Computed properties of Ag4Zn2TiGeSe8 (C2)

Ag4Zn2TiGeSe8 was derived from Ag2ZnGeSe4 (I-4; itself a constructed crystal) by replacing 50% of the Ge by Ti in an ordered pattern.

HSE06: hybrid DFT (VASP), gave the structure
r2SCAN: meta-GGA DFT (VASP), relaxed for itself
PET-MAD-S 1.6: machine-learned potential, relaxed for itself

Computing times, on virtual CPUs of a shared AMD EPYC server
Method | k-points | One run
HSE06 (VASP) | 3×3×2 | 30 min on 16 CPUs
r2SCAN (VASP) | 4×4×3 | 4 min on 16 CPUs
r2SCANh (VASP) | 2×2×2 | 4.8 min on 16 CPUs
PET-MAD-S 1.6 | n/a | under 1 s on 1 CPU
One run is the wall time to compute the 16-atom cell from scratch, at fixed geometry with those k-points, plus any analysis of its bands, orbitals and charges, which differs between methods. Semilocal runs correct the energies, forces and stresses of HSE06 (VASP) for a coarse k-mesh, and a single run's time leaves them out.

The HSE06 k-mesh is coarse, which can put its gap about 0.05 eV off.

{"space_group": "C2 (No. 5)", "abc_angstrom": [8.498, 11.169, 8.502], "angles": [90, 90.04, 90], "sites": [["Zn", "4c", 0.2482, 0.2501, 0.7406], ["Ti", "2a", 0, 0.9977, 0], ["Ge", "2b", 0, 0.5015, 0.5], ["Se", "4c", 0.2287, 0.3788, 0.5058], ["Se", "4c", 0.2307, 0.8759, 0.021], ["Se", "4c", 0.0108, 0.6245, 0.2718], ["Se", "4c", 0.0163, 0.1205, 0.7705], ["Ag", "4c", 0.2448, 0.25, 0.2428], ["Ag", "2b", 0, 0.0007, 0.5], ["Ag", "2a", 0, 0.5004, 0]]}

Property | Method and value
Band gap (eV) | HSE06 gives 1.78, r2SCAN gives 1.12
Formation energy (eV/atom) | HSE06 gives −0.581, r2SCAN gives −0.548, PET-MAD-S 1.6 gives −0.551
Volume per atom (Å³) | HSE06 gives 25.22, r2SCAN gives 24.91, PET-MAD-S 1.6 gives 24.93
Bulk modulus (GPa) | PET-MAD-S 1.6 gives 52
Harmonic-mean electron mass (m_e) | r2SCAN gives 0.215
Harmonic-mean hole mass (m_e) | r2SCAN gives 1.01

PBEsol in the program GPAW disagrees on the band gap, giving 0.67 eV.

At 0 K, PET-MAD-S 1.6 finds no imaginary vibration in a supercell of 64 atoms.